Relaxed point defects in TlSbGe3Te5 (Cm)

Each is one defect in a periodic cell, named by the atoms that it adds and removes. Nearby atoms may have rearranged, and its site needn't be the most stable one. Unless it was free, the lattice is the bulk crystal's, which may come from another functional.

One interstitial Te atom (Ge15Sb5Te26Tl5, charge -3, atomic moments summing to 0.5 μB), loosely relaxed in r2SCAN+rVV10:
51
Lattice="-5.7261 0 9.4051 -7.3982 10.6438 -0.0211 -7.3982 -10.6438 -0.0211" pbc="T T T"
Tl -7.469 -6.471 0.002
Tl -7.477 -2.044 -0.002
Tl -7.4 2.352 0.036
Tl -7.395 10.424 0.023
Tl -7.448 6.39 0.11
Te -9.475 -4.267 1.245
Te -2.455 -2.142 1.17
Te -9.527 0.186 1.177
Te -2.121 1.935 1.201
Te -9.857 4.267 1.15
Ge -11.256 -6.514 1.867
Ge -4.279 -4.244 1.875
Ge -11.251 -2.003 1.866
Ge -11.457 2.122 1.948
Ge -4.047 0.018 1.971
Te -12.658 -4.256 2.932
Te -13.421 0.032 3.023
Te -6.028 2.089 3.044
Te -6.322 -2.113 3.088
Te -13.709 4.229 3.071
Te -8.019 6.379 3.407
Ge -8.236 -8.461 3.839
Ge -8.166 -4.249 3.79
Ge -8.283 -0.049 3.842
Ge -15.535 -1.554 3.918
Ge -8.141 3.68 3.941
Te -10.233 -6.492 4.749
Te -10.237 -2.038 4.75
Te -3.022 0.005 4.705
Te -10.413 2.102 4.682
Te -10.839 6.382 4.656
Ge -12.168 -8.509 5.539
Ge -12.178 -0.001 5.541
Ge -12.059 -4.261 5.586
Ge -5.067 -2.112 5.568
Ge -12.463 4.247 5.556
Te -14.266 -2.046 6.338
Te -6.871 4.171 6.364
Te -7.065 0.002 6.484
Te -14.447 2.121 6.466
Te -7.001 -4.258 6.58
Sb -8.911 6.384 7.302
Sb -9.038 -2.067 7.62
Sb -16.378 0.029 7.558
Sb -8.985 2.096 7.581
Sb -16.434 4.197 7.602
Te -11.013 -4.253 8.488
Te -18.102 -2.215 8.524
Te -10.943 0.11 8.506
Te -18.336 2.025 8.481
Te -10.708 4.351 8.544

Tl in place of one Ge atom (Ge14Sb5Te25Tl6, charge -1), relaxed in r2SCAN+rVV10:
50
Lattice="-5.7261 0 9.4051 -7.3982 10.6438 -0.0211 -7.3982 -10.6438 -0.0211" pbc="T T T"
Tl -7.486 -6.277 0.137
Tl -7.489 -2.071 0.128
Tl -0.098 0.002 0.124
Tl -7.495 2.077 0.128
Tl -7.484 6.286 0.136
Te -2.323 2.231 1.048
Te -9.87 -4.199 1.102
Te -2.331 -2.24 1.051
Te -9.868 4.196 1.113
Te -9.856 -0.005 1.223
Ge -4.142 -4.276 1.81
Ge -4.14 4.291 1.791
Tl -4.363 0.004 1.959
Ge -11.505 -2.085 2.086
Ge -11.499 2.104 2.086
Te -13.743 -0.006 3.024
Te -13.673 -4.276 3.112
Te -6.393 -2.195 3.144
Te -6.4 2.187 3.147
Te -13.672 4.26 3.114
Ge -15.401 -2.111 3.875
Ge -8.076 0.009 3.907
Ge -15.402 2.125 3.875
Ge -8.063 -4.263 3.96
Ge -8.06 4.281 3.964
Te -10.465 -2.153 4.706
Te -10.464 2.132 4.706
Te -10.486 -6.406 4.776
Te -10.49 6.386 4.769
Te -3.019 -0.011 4.91
Ge -12.208 -4.279 5.568
Ge -12.153 0.006 5.61
Ge -12.211 4.286 5.563
Ge -12.174 -8.502 5.731
Ge -12.174 8.51 5.729
Te -7.043 -4.299 6.531
Te -14.483 -2.109 6.467
Te -7.042 -0.003 6.501
Te -14.485 2.096 6.467
Te -7.038 4.288 6.535
Sb -9.072 -6.424 7.549
Sb -8.955 -2.14 7.649
Sb -16.525 -0.001 7.553
Sb -9.07 6.424 7.551
Sb -8.949 2.138 7.651
Te -11.077 0.006 8.246
Te -11.09 8.492 8.447
Te -11.091 -8.482 8.45
Te -11.007 -4.209 8.502
Te -11.009 4.215 8.506

Tl in place of one Sb atom (Ge15Sb4Te25Tl6, charge -2), relaxed in r2SCAN+rVV10:
50
Lattice="-5.7261 0 9.4051 -7.3982 10.6438 -0.0211 -7.3982 -10.6438 -0.0211" pbc="T T T"
Tl -7.553 -6.359 0.122
Tl -7.588 -2.091 0.135
Tl -14.897 -0.001 0.147
Tl -7.587 2.081 0.135
Tl -7.55 6.35 0.119
Te -9.855 -4.25 1.206
Te -2.384 -2.142 1.22
Te -2.388 2.122 1.228
Te -9.852 4.23 1.206
Te -9.808 -0.013 1.411
Ge -4.175 -4.233 1.716
Ge -11.636 -2.145 1.7
Ge -11.634 2.151 1.703
Ge -4.18 4.238 1.715
Ge -4.057 0.001 2.045
Te -13.637 -4.285 3.091
Te -6.25 -2.141 3.132
Te -13.635 -0.017 3.136
Te -6.25 2.107 3.135
Te -13.63 4.258 3.09
Ge -8.033 -4.251 3.921
Ge -15.39 -2.145 3.901
Ge -8.084 -0.003 3.921
Ge -15.381 2.144 3.902
Ge -8.033 4.253 3.923
Te -3.072 -0.017 4.689
Te -10.371 -6.451 4.841
Te -10.364 -2.164 4.842
Te -10.367 2.117 4.846
Te -10.368 6.415 4.838
Ge -12.194 8.542 5.547
Ge -12.203 -8.549 5.551
Ge -12.278 -4.228 5.574
Ge -12.279 4.218 5.575
Ge -12.176 -0.006 5.674
Te -7.032 -4.267 6.512
Te -14.275 -2.228 6.458
Te -14.266 2.204 6.461
Te -7.035 4.243 6.514
Te -7.003 -0.019 6.574
Sb -9.075 -6.429 7.49
Sb -9.065 -2.101 7.514
Sb -9.06 2.079 7.516
Sb -9.082 6.414 7.486
Tl -16.302 -0.008 7.604
Te -11.022 -4.245 8.523
Te -18.493 -2.185 8.532
Te -11.036 -0.004 8.477
Te -18.485 2.177 8.536
Te -11.022 4.235 8.519

Tl in place of one Sb atom (Ge15Sb4Te25Tl6, charge -1, atomic moments summing to 0.6 μB), relaxed in r2SCAN+rVV10:
50
Lattice="-5.7261 0 9.4051 -7.3982 10.6438 -0.0211 -7.3982 -10.6438 -0.0211" pbc="T T T"
Tl -7.548 -6.388 0.122
Tl -7.579 -2.08 0.119
Tl -14.909 -0.002 0.149
Tl -7.579 2.073 0.12
Tl -7.547 6.379 0.12
Te -9.801 -4.242 1.195
Te -2.376 -2.149 1.227
Te -2.379 2.131 1.235
Te -9.798 4.226 1.191
Te -9.785 -0.009 1.384
Ge -4.158 -4.249 1.735
Ge -11.604 -2.151 1.719
Ge -11.604 2.153 1.718
Ge -4.162 4.251 1.738
Ge -4.053 0 2.05
Te -13.638 -4.283 3.095
Te -6.25 -2.143 3.126
Te -13.635 -0.015 3.139
Te -6.245 2.11 3.128
Te -13.634 4.256 3.096
Ge -8.039 -4.259 3.926
Ge -15.407 -2.141 3.9
Ge -8.077 -0.001 3.942
Ge -15.4 2.137 3.901
Ge -8.035 4.261 3.927
Te -3.07 -0.019 4.684
Te -10.376 -6.444 4.831
Te -10.374 -2.156 4.841
Te -10.375 2.116 4.845
Te -10.372 6.409 4.828
Ge -4.828 2.09 5.538
Ge -12.223 8.545 5.511
Ge -12.301 -4.244 5.568
Ge -12.302 4.233 5.569
Ge -12.201 -0.003 5.659
Te -7.027 -4.267 6.517
Te -14.291 -2.233 6.465
Te -14.285 2.208 6.465
Te -7.025 4.241 6.516
Te -7.007 -0.017 6.582
Sb -9.079 -6.418 7.465
Sb -9.092 -2.103 7.494
Sb -9.09 2.086 7.498
Sb -9.079 6.403 7.462
Tl -16.317 -0.009 7.565
Te -11.038 -0.006 8.491
Te -11.035 -4.251 8.557
Te -18.468 -2.177 8.579
Te -18.464 2.161 8.581
Te -11.037 4.238 8.557

Tl in place of one Te atom (Ge15Sb5Te24Tl6, charge +1), loosely relaxed in r2SCAN+rVV10:
50
Lattice="-5.7261 0 9.4051 -7.3982 10.6438 -0.0211 -7.3982 -10.6438 -0.0211" pbc="T T T"
Tl -7.669 -6.462 0.095
Tl -7.476 -2.083 0.073
Tl -0.25 -0.001 0.105
Tl -7.487 2.097 0.086
Tl -7.679 6.46 0.093
Te -9.627 -4.223 1.217
Te -9.712 -0.013 1.199
Te -9.641 4.215 1.235
Te -2.394 -2.084 1.324
Te -2.39 2.07 1.321
Ge -4.14 -4.318 1.783
Ge -4.131 4.331 1.775
Ge -11.637 -2.172 1.889
Ge -11.644 2.176 1.892
Ge -4.159 0.011 2.368
Te -13.581 -4.249 2.99
Te -13.498 -0.008 2.976
Te -13.586 4.226 2.996
Te -6.186 -2.14 3.093
Te -6.183 2.122 3.1
Ge -8.29 -8.502 3.836
Ge -8.305 8.5 3.839
Ge -8.271 -4.276 3.864
Ge -8.12 0.007 3.9
Ge -8.272 4.291 3.861
Te -10.161 -6.415 4.784
Te -10.217 -2.182 4.795
Te -17.625 -0.009 4.798
Te -10.208 2.168 4.79
Te -10.16 6.404 4.785
Ge -12.405 -0.001 5.428
Ge -12.508 -4.252 5.481
Ge -12.522 4.248 5.493
Ge -5.114 -2.122 5.574
Ge -5.117 2.118 5.586
Te -14.258 -6.332 6.431
Te -14.233 -2.098 6.418
Te -14.235 2.082 6.418
Te -14.255 6.322 6.426
Te -6.889 -0.006 6.462
Sb -9.038 -6.449 7.409
Sb -9.031 6.46 7.413
Sb -9.283 -2.216 7.48
Sb -9.272 2.239 7.472
Sb -16.404 0.002 7.713
Te -10.958 -4.368 8.563
Te -18.329 -2.112 8.614
Tl -10.92 0.014 8.605
Te -18.326 2.109 8.614
Te -10.958 4.373 8.561

Tl in place of one Te atom (Ge15Sb5Te24Tl6, charge +3), loosely relaxed in r2SCAN+rVV10:
50
Lattice="-5.7261 0 9.4051 -7.3982 10.6438 -0.0211 -7.3982 -10.6438 -0.0211" pbc="T T T"
Tl -7.568 -6.254 0.002
Tl -7.577 6.268 0.008
Tl -0.08 0.006 0.117
Tl -7.777 -1.708 0.185
Tl -7.747 1.75 0.172
Te -9.738 -4.159 1.242
Te -9.627 -8.494 1.262
Te -9.734 4.155 1.25
Te -9.627 8.497 1.269
Ge -11.868 -2.489 1.732
Ge -4.032 0.014 1.73
Ge -11.864 2.489 1.722
Ge -4.063 -4.232 1.761
Ge -4.073 4.245 1.756
Tl -10.23 0.01 2.172
Te -13.604 -4.241 3.012
Te -13.609 4.233 3.017
Te -6.078 -2.198 3.05
Te -13.797 -0.015 3.147
Te -6.081 2.186 3.051
Ge -15.628 -2.124 3.808
Ge -7.646 -0.004 3.816
Ge -15.627 2.121 3.81
Ge -8.251 -4.073 3.872
Ge -8.271 4.066 3.877
Te -10.314 -6.316 4.838
Te -10.278 -2.152 4.848
Te -17.665 -0.007 4.804
Te -10.316 6.301 4.837
Te -10.275 2.139 4.851
Ge -12.288 -8.363 5.53
Ge -12.342 -4.253 5.461
Ge -12.329 4.251 5.46
Ge -12.296 8.358 5.535
Ge -12.638 -0.015 5.61
Te -14.288 -6.357 6.406
Te -6.831 0.001 6.4
Te -14.289 6.351 6.403
Te -14.337 -2.159 6.542
Te -14.342 2.142 6.53
Sb -8.971 -2.125 7.411
Sb -16.364 -0.002 7.368
Sb -8.973 2.123 7.422
Sb -9.141 -6.337 7.475
Sb -9.141 6.333 7.479
Te -18.401 -2.197 8.486
Te -10.789 0 8.51
Te -18.396 2.204 8.481
Te -10.933 -4.099 8.619
Te -10.951 4.105 8.621

Tl in place of one Te atom (Ge15Sb5Te24Tl6, charge -1), relaxed in r2SCAN+rVV10:
50
Lattice="-5.7261 0 9.4051 -7.3982 10.6438 -0.0211 -7.3982 -10.6438 -0.0211" pbc="T T T"
Tl -7.654 -6.422 0.088
Tl -7.482 -2.037 0.089
Tl -0.234 0.01 0.104
Tl -7.487 2.027 0.09
Tl -7.656 6.423 0.086
Te -9.683 -4.208 1.199
Te -9.677 4.192 1.216
Te -9.728 -0.011 1.322
Te -2.372 -2.094 1.358
Te -2.381 2.089 1.354
Ge -4.15 -4.275 1.806
Ge -11.623 -2.129 1.813
Ge -11.621 2.127 1.809
Ge -4.168 4.282 1.788
Ge -4.277 0.009 2.284
Te -13.617 -4.236 3.004
Te -13.595 -0.012 3.025
Te -13.608 4.218 3.001
Te -6.165 -2.145 3.085
Te -6.171 2.141 3.079
Ge -8.243 -8.477 3.822
Ge -8.253 8.481 3.824
Ge -8.248 -4.284 3.868
Ge -8.288 -0.01 3.881
Ge -8.266 4.284 3.862
Te -10.165 -6.379 4.796
Te -10.193 -2.11 4.77
Te -17.663 -0.005 4.832
Te -10.204 2.106 4.773
Te -10.174 6.379 4.797
Ge -12.526 -4.28 5.51
Ge -12.448 -0.005 5.46
Ge -12.515 4.27 5.506
Ge -5.061 -2.093 5.58
Ge -5.082 2.086 5.578
Te -14.227 -6.307 6.401
Te -14.228 -2.11 6.448
Te -14.228 2.109 6.442
Te -14.224 6.315 6.393
Te -6.861 0.004 6.465
Sb -9.043 -6.399 7.438
Sb -9.234 -2.128 7.45
Sb -9.233 2.128 7.445
Sb -9.048 6.398 7.455
Sb -16.471 -0.002 7.563
Te -18.34 -2.113 8.528
Te -18.33 2.132 8.526
Te -10.925 -4.284 8.57
Te -10.935 4.294 8.555
Tl -10.751 0.004 8.885

Tl in place of one Te atom (Ge15Sb5Te24Tl6, charge -3), relaxed in r2SCAN+rVV10:
50
Lattice="-5.7261 0 9.4051 -7.3982 10.6438 -0.0211 -7.3982 -10.6438 -0.0211" pbc="T T T"
Tl -7.547 -6.363 0.127
Tl -7.524 -2.147 0.08
Tl -7.527 2.122 0.078
Tl -7.55 6.345 0.13
Tl -14.781 -0.007 0.155
Te -9.914 -4.22 1.105
Te -9.91 4.182 1.112
Te -2.445 -2.132 1.226
Te -9.829 -0.019 1.242
Te -2.443 2.101 1.235
Ge -11.503 -6.391 2.065
Ge -11.496 6.383 2.061
Ge -11.674 -1.847 2.169
Ge -4.048 -0.002 2.172
Ge -11.67 1.827 2.177
Te -6.323 -6.401 3.049
Te -6.297 -2.121 3.027
Te -6.297 2.081 3.022
Te -6.323 6.366 3.048
Tl -13.693 -0.012 3.101
Ge -15.453 -2.106 3.755
Ge -15.446 2.099 3.756
Ge -7.953 -4.271 3.858
Ge -7.973 -0.005 3.899
Ge -7.951 4.259 3.857
Te -10.425 -6.41 4.673
Te -10.392 -2.166 4.718
Te -2.976 -0.019 4.716
Te -10.388 2.127 4.722
Te -10.424 6.372 4.67
Ge -12.153 -4.298 5.628
Ge -12 -0.007 5.576
Ge -12.158 4.287 5.626
Ge -12.121 -8.516 5.674
Ge -12.119 8.504 5.673
Te -7.019 -4.252 6.448
Te -14.49 -2.129 6.384
Te -14.489 2.095 6.386
Te -7.019 4.221 6.447
Te -7.017 -0.015 6.557
Sb -9.044 -2.147 7.577
Sb -16.358 -0.014 7.561
Sb -9.044 2.124 7.581
Sb -16.345 -4.239 7.655
Sb -16.337 4.212 7.66
Te -11.057 -0.009 8.215
Te -11.047 -8.538 8.35
Te -11.07 -4.257 8.349
Te -11.075 4.24 8.349
Te -11.047 8.523 8.352

Tl in place of one Te atom (Ge15Sb5Te24Tl6, charge -2, atomic moments summing to 0.5 μB), relaxed in r2SCAN+rVV10:
50
Lattice="-5.7261 0 9.4051 -7.3982 10.6438 -0.0211 -7.3982 -10.6438 -0.0211" pbc="T T T"
Tl -7.542 -6.361 0.13
Tl -7.521 -2.165 0.08
Tl -7.522 2.144 0.077
Tl -7.542 6.342 0.131
Tl -14.785 -0.01 0.181
Te -9.913 -4.229 1.094
Te -9.907 4.194 1.095
Te -2.481 -2.136 1.171
Te -9.83 -0.017 1.212
Te -2.478 2.104 1.176
Ge -11.524 -6.362 2.083
Ge -11.514 6.353 2.084
Ge -11.64 -1.879 2.17
Ge -4.08 -0.003 2.183
Ge -11.641 1.863 2.175
Te -6.327 -6.392 3.032
Te -6.303 -2.118 3.021
Te -6.306 2.078 3.019
Te -6.326 6.353 3.032
Tl -13.651 -0.014 3.146
Ge -15.419 -2.12 3.76
Ge -15.408 2.108 3.766
Ge -7.96 -4.267 3.863
Ge -7.971 -0.008 3.913
Ge -7.962 4.255 3.861
Te -10.426 -6.409 4.658
Te -10.4 -2.159 4.708
Te -2.999 -0.021 4.724
Te -10.396 2.116 4.71
Te -10.423 6.372 4.66
Ge -12.145 -4.294 5.624
Ge -11.983 -0.008 5.648
Ge -12.147 4.281 5.618
Ge -12.136 -8.512 5.666
Ge -12.132 8.5 5.669
Te -7.02 -4.256 6.445
Te -14.484 -2.134 6.367
Te -14.48 2.107 6.372
Te -7.018 4.228 6.444
Te -7 -0.015 6.578
Sb -9.013 -2.167 7.612
Sb -16.373 -0.012 7.57
Sb -9.01 2.142 7.623
Sb -16.352 -4.247 7.657
Sb -16.347 4.221 7.665
Te -11.06 -8.532 8.342
Te -11.073 -4.273 8.321
Te -11.075 -0.009 8.254
Te -11.077 4.253 8.321
Te -11.058 8.521 8.344

Ge in place of one Tl atom (Ge16Sb5Te25Tl4, charge +1), relaxed in r2SCAN+rVV10:
50
Lattice="-5.7261 0 9.4051 -7.3982 10.6438 -0.0211 -7.3982 -10.6438 -0.0211" pbc="T T T"
Tl -7.483 -2.129 0.105
Tl -7.482 2.137 0.114
Tl -7.508 -6.306 0.183
Ge -14.666 0.013 0.234
Tl -7.5 6.316 0.18
Te -9.87 -4.224 1.105
Te -2.336 -2.072 1.107
Te -9.84 -0.007 1.105
Te -2.322 2.059 1.11
Te -9.869 4.222 1.106
Ge -4.097 -4.217 1.765
Ge -11.625 -2.12 1.789
Ge -11.615 2.141 1.801
Ge -4.093 4.244 1.766
Ge -3.978 0.006 2.047
Te -13.779 -0.005 2.901
Te -13.639 -4.265 3.133
Te -13.64 4.245 3.136
Te -6.267 -2.147 3.168
Te -6.265 2.132 3.174
Ge -15.438 -2.142 3.827
Ge -15.43 2.158 3.84
Ge -8.01 -4.263 3.932
Ge -8.005 4.278 3.936
Ge -7.924 0.007 4.048
Te -3.065 -0.009 4.742
Te -10.458 -6.394 4.788
Te -10.431 -2.138 4.816
Te -10.427 2.12 4.817
Te -10.455 6.375 4.788
Ge -12.18 8.521 5.544
Ge -12.185 -8.506 5.552
Ge -12.157 -4.227 5.602
Ge -12.155 4.235 5.603
Ge -12.061 0.009 5.777
Te -14.502 -2.092 6.474
Te -14.491 2.081 6.482
Te -7.089 -4.316 6.55
Te -7.086 4.297 6.553
Te -6.98 -0.011 6.66
Sb -9.029 -6.378 7.516
Sb -9.026 -2.105 7.54
Sb -9.015 2.107 7.549
Sb -9.034 6.386 7.518
Sb -16.418 0.002 7.642
Te -11.055 0.004 8.395
Te -11.008 -4.248 8.533
Te -11.003 4.25 8.535
Te -18.602 -2.044 8.635
Te -18.609 2.045 8.649

Ge in place of one Tl atom (Ge16Sb5Te25Tl4, charge -1), relaxed in r2SCAN+rVV10:
50
Lattice="-5.7261 0 9.4051 -7.3982 10.6438 -0.0211 -7.3982 -10.6438 -0.0211" pbc="T T T"
Tl -7.485 -2.103 0.114
Tl -7.494 2.112 0.118
Tl -7.471 -6.334 0.177
Ge -14.651 0.015 0.153
Tl -7.47 6.346 0.177
Te -9.879 -4.23 1.116
Te -2.364 -2.063 1.139
Te -2.341 2.051 1.147
Te -9.876 4.222 1.129
Te -9.809 -0.009 1.27
Ge -11.469 -6.427 1.889
Ge -11.48 6.454 1.894
Ge -11.546 -2.078 1.956
Ge -4.039 0.01 2.023
Ge -11.534 2.089 1.969
Te -13.823 -0.009 2.827
Te -13.67 -4.266 3.119
Te -13.671 4.245 3.124
Te -6.282 -2.137 3.16
Te -6.286 2.116 3.162
Ge -15.476 -2.142 3.809
Ge -15.467 2.167 3.815
Ge -7.99 -4.25 3.921
Ge -8.034 0.01 3.941
Ge -7.983 4.271 3.925
Te -10.472 -6.425 4.714
Te -10.42 -2.145 4.719
Te -3.034 -0.013 4.672
Te -10.422 2.11 4.725
Te -10.474 6.395 4.718
Ge -12.14 -8.557 5.634
Ge -12.121 -4.231 5.643
Ge -12.129 4.231 5.646
Ge -12.133 8.57 5.63
Ge -12.03 -0.001 5.741
Te -14.537 -2.076 6.445
Te -7.09 -4.305 6.542
Te -14.521 2.073 6.451
Te -7.084 4.297 6.547
Te -7.047 -0.004 6.588
Sb -16.417 -4.234 7.563
Sb -9.022 -2.102 7.558
Sb -16.493 0.002 7.579
Sb -9.002 2.125 7.564
Sb -16.395 4.26 7.561
Te -11.045 0.005 8.34
Te -11.024 -4.238 8.473
Te -11.023 4.235 8.478
Te -18.555 -2.034 8.587
Te -18.573 2.024 8.591

Ge in place of one Te atom (Ge16Sb5Te24Tl5, charge +2), relaxed in r2SCAN+rVV10:
50
Lattice="-5.7261 0 9.4051 -7.3982 10.6438 -0.0211 -7.3982 -10.6438 -0.0211" pbc="T T T"
Tl -7.433 -1.947 0.02
Tl -7.441 1.959 0.017
Tl -7.654 -6.462 0.076
Tl -0.17 -0.007 0.098
Tl -7.653 6.455 0.078
Te -9.599 -4.201 1.229
Te -9.61 4.196 1.232
Te -2.342 -2.08 1.313
Te -9.692 -0.002 1.318
Te -2.345 2.063 1.297
Ge -4.126 -4.341 1.806
Ge -4.12 4.334 1.799
Ge -11.561 -2.155 1.891
Ge -11.571 2.15 1.896
Ge -4.333 -0.015 2.103
Te -13.583 -4.283 3.008
Te -6.207 2.083 3.048
Te -13.587 4.283 3.006
Te -6.207 -2.087 3.06
Te -13.525 -0.004 3.056
Ge -15.646 -2.148 3.824
Ge -8.299 0.002 3.815
Ge -15.639 2.139 3.814
Ge -8.311 -4.286 3.869
Ge -8.304 4.287 3.858
Te -10.172 -6.382 4.775
Te -17.58 0.003 4.775
Te -10.236 2.116 4.836
Te -10.171 6.39 4.775
Te -10.234 -2.106 4.851
Ge -12.514 -4.298 5.491
Ge -12.398 -0.004 5.512
Ge -12.523 4.285 5.491
Ge -5.198 -2.106 5.567
Ge -5.198 2.088 5.559
Te -14.234 -6.379 6.419
Te -14.282 -2.142 6.413
Te -14.294 2.143 6.401
Te -14.237 6.382 6.424
Te -6.865 0.002 6.515
Sb -9.086 -6.378 7.403
Sb -16.504 -0.004 7.434
Sb -9.077 6.38 7.405
Sb -9.289 -2.063 7.567
Sb -9.285 2.071 7.551
Te -10.963 -4.289 8.628
Te -18.291 -2.117 8.626
Te -18.293 2.117 8.622
Te -10.958 4.296 8.62
Ge -10.711 0.013 8.792

Ge in place of one Te atom (Ge16Sb5Te24Tl5, charge +4), relaxed in r2SCAN+rVV10:
50
Lattice="-5.7261 0 9.4051 -7.3982 10.6438 -0.0211 -7.3982 -10.6438 -0.0211" pbc="T T T"
Tl -7.584 -6.337 0.08
Tl -7.514 -2.094 0.071
Tl -7.511 2.098 0.09
Tl -7.591 6.334 0.085
Tl -14.613 0.003 0.902
Te -2.429 -2.092 1.036
Te -2.437 2.088 1.04
Te -9.902 -4.207 1.133
Te -9.803 -0.01 1.121
Te -9.908 4.193 1.143
Ge -4.195 -4.248 1.672
Ge -4.202 4.259 1.666
Ge -11.623 -2.201 1.766
Ge -11.636 2.196 1.784
Ge -4.072 0.008 2.143
Te -13.681 -4.255 3.013
Te -13.677 4.242 3.009
Te -6.241 -2.112 3.087
Te -6.235 2.106 3.096
Ge -8.319 -8.198 3.909
Ge -7.952 -4.222 3.88
Ge -7.958 4.233 3.879
Ge -8.333 8.193 3.895
Ge -7.831 0.006 4.077
Te -10.322 -2.209 4.641
Ge -13.951 0.009 4.633
Te -10.321 2.191 4.639
Te -3.046 -0.005 4.673
Te -10.4 -6.41 4.771
Te -10.393 6.402 4.76
Ge -12.223 -8.531 5.514
Ge -12.295 -4.095 5.475
Ge -11.594 -0.002 5.489
Ge -12.309 4.086 5.468
Ge -12.224 8.537 5.504
Te -14.403 -2.096 6.334
Te -14.401 2.11 6.355
Te -7.011 -4.288 6.454
Te -7.018 4.274 6.459
Te -6.83 -0.002 6.715
Sb -9.17 -6.341 7.51
Sb -8.898 -2.128 7.48
Sb -8.901 2.121 7.485
Sb -9.162 6.34 7.498
Sb -16.538 -0.002 7.836
Te -11.068 0.003 8.091
Te -10.976 -4.253 8.404
Te -10.973 4.268 8.396
Te -18.474 -2.116 8.46
Te -18.47 2.123 8.462

Ge in place of one Te atom (Ge16Sb5Te24Tl5, charge -2), relaxed in r2SCAN+rVV10:
50
Lattice="-5.7261 0 9.4051 -7.3982 10.6438 -0.0211 -7.3982 -10.6438 -0.0211" pbc="T T T"
Tl -7.486 -6.383 0.114
Tl -0.109 -0.004 0.088
Tl -7.479 6.368 0.112
Tl -7.596 -2.012 0.171
Tl -7.595 1.999 0.17
Te -9.884 -4.254 1.076
Te -2.471 -2.147 1.117
Te -2.475 2.114 1.117
Te -9.878 4.225 1.075
Ge -9.743 -0.015 1.25
Ge -11.342 -1.855 2.046
Ge -11.334 1.846 2.038
Ge -11.531 -6.388 2.075
Ge -11.531 6.385 2.072
Ge -4.136 -0.005 2.158
Te -6.304 -2.171 3.006
Te -13.701 -0.013 2.988
Te -6.308 2.134 3.008
Te -13.692 4.221 3.003
Te -6.299 6.389 3.03
Ge -8.029 -0.003 3.703
Ge -7.966 -4.327 3.876
Ge -15.378 -2.123 3.894
Ge -15.375 2.124 3.896
Ge -7.971 4.317 3.879
Te -10.459 -6.381 4.652
Te -10.446 -2.116 4.675
Te -3.032 -0.013 4.664
Te -10.442 2.078 4.671
Te -10.458 6.347 4.653
Ge -12.118 -8.532 5.633
Ge -12.196 -4.212 5.638
Ge -12.174 -0.005 5.639
Ge -12.194 4.203 5.633
Ge -12.114 8.527 5.635
Te -7.026 -4.269 6.448
Te -7.073 -0.013 6.395
Te -7.029 4.248 6.449
Te -14.441 -2.145 6.46
Te -14.435 2.13 6.462
Sb -9.008 -2.109 7.614
Sb -9.005 2.09 7.613
Sb -16.423 -4.303 7.654
Sb -16.421 4.285 7.657
Sb -16.306 -0.007 8.024
Te -11.059 -8.522 8.309
Te -11.064 -0.002 8.292
Te -11.103 4.202 8.342
Te -11.057 8.522 8.307
Te -11.107 -4.209 8.351

Ge in place of one Te atom (Ge16Sb5Te24Tl5, charge +3, atomic moments summing to 0.5 μB), relaxed in r2SCAN+rVV10:
50
Lattice="-5.7261 0 9.4051 -7.3982 10.6438 -0.0211 -7.3982 -10.6438 -0.0211" pbc="T T T"
Tl -7.458 -2.081 0.023
Tl -7.607 -6.365 0.054
Tl -7.445 2.101 0.065
Tl -7.613 6.352 0.06
Tl -14.72 -0.01 0.652
Te -9.821 -4.172 1.214
Te -2.431 -2.159 1.243
Te -9.738 -0.006 1.157
Te -9.84 4.16 1.225
Te -2.418 2.143 1.265
Ge -4.224 -4.359 1.68
Ge -11.588 -2.177 1.738
Ge -4.213 4.368 1.677
Ge -11.604 2.171 1.766
Ge -4.061 0.003 2.23
Te -13.691 -4.157 3.008
Te -13.707 4.137 3.013
Te -6.229 -2.141 3.086
Te -6.21 2.132 3.105
Ge -8.541 -8.384 3.76
Ge -7.984 -4.279 3.838
Ge -7.977 4.291 3.837
Ge -8.534 8.364 3.758
Ge -7.844 0.011 4.014
Ge -14.046 0.037 4.549
Te -10.285 -2.22 4.706
Te -10.288 2.209 4.702
Te -10.385 -6.421 4.798
Te -3.041 -0.009 4.758
Te -10.36 6.415 4.777
Ge -12.418 -4.056 5.475
Ge -4.914 -2.159 5.546
Ge -11.655 0.006 5.497
Ge -12.456 4.037 5.48
Ge -4.904 2.156 5.569
Te -6.958 -4.308 6.435
Te -14.353 -2.023 6.388
Te -14.347 2.05 6.437
Te -6.962 4.3 6.435
Te -6.844 -0.007 6.684
Sb -9.105 -6.403 7.433
Sb -8.961 -2.148 7.397
Sb -8.947 2.135 7.398
Sb -9.083 6.4 7.41
Sb -16.463 -0.003 7.824
Te -10.928 0.012 8.149
Te -10.915 -4.297 8.429
Te -10.89 4.313 8.422
Te -18.405 -2.121 8.474
Te -18.406 2.125 8.482

Ge in place of one Te atom (Ge16Sb5Te24Tl5, charge -1, atomic moments summing to 0.6 μB), relaxed in r2SCAN+rVV10:
50
Lattice="-5.7261 0 9.4051 -7.3982 10.6438 -0.0211 -7.3982 -10.6438 -0.0211" pbc="T T T"
Tl -7.47 -6.377 0.124
Tl -0.103 -0.008 0.135
Tl -7.468 6.363 0.124
Tl -7.607 -1.964 0.187
Tl -7.605 1.952 0.188
Te -9.859 -4.231 1.063
Te -2.466 -2.162 1.105
Te -2.467 2.134 1.105
Te -9.854 4.206 1.062
Ge -9.785 -0.01 1.185
Ge -11.307 1.912 2.048
Ge -11.528 -6.375 2.117
Ge -11.307 -1.922 2.056
Ge -11.528 6.368 2.116
Ge -4.14 -0.005 2.164
Te -13.691 -4.238 3.001
Te -6.3 -2.18 2.998
Te -13.709 -0.012 3.003
Te -6.3 2.145 2.998
Te -13.685 4.207 2.998
Ge -7.996 -0.003 3.793
Ge -7.959 -4.329 3.875
Ge -15.384 -2.114 3.889
Ge -15.379 2.112 3.892
Ge -7.964 4.317 3.878
Te -10.463 -6.379 4.673
Te -10.423 -2.117 4.663
Te -3.037 -0.014 4.656
Te -10.424 2.083 4.659
Te -10.46 6.343 4.67
Ge -12.142 -8.538 5.62
Ge -12.204 -4.21 5.642
Ge -12.162 -0.006 5.612
Ge -12.205 4.199 5.639
Ge -12.138 8.528 5.618
Te -7.027 -4.28 6.441
Te -7.044 -0.009 6.406
Te -7.029 4.261 6.441
Te -14.448 -2.146 6.457
Te -14.443 2.13 6.459
Sb -16.432 -4.281 7.634
Sb -9.003 -2.129 7.637
Sb -9.007 2.112 7.638
Sb -16.431 4.268 7.633
Sb -16.343 -0.006 7.966
Te -11.086 -8.53 8.293
Te -11.12 -4.203 8.346
Te -11.058 -0.006 8.272
Te -11.123 4.195 8.346
Te -11.085 8.522 8.291
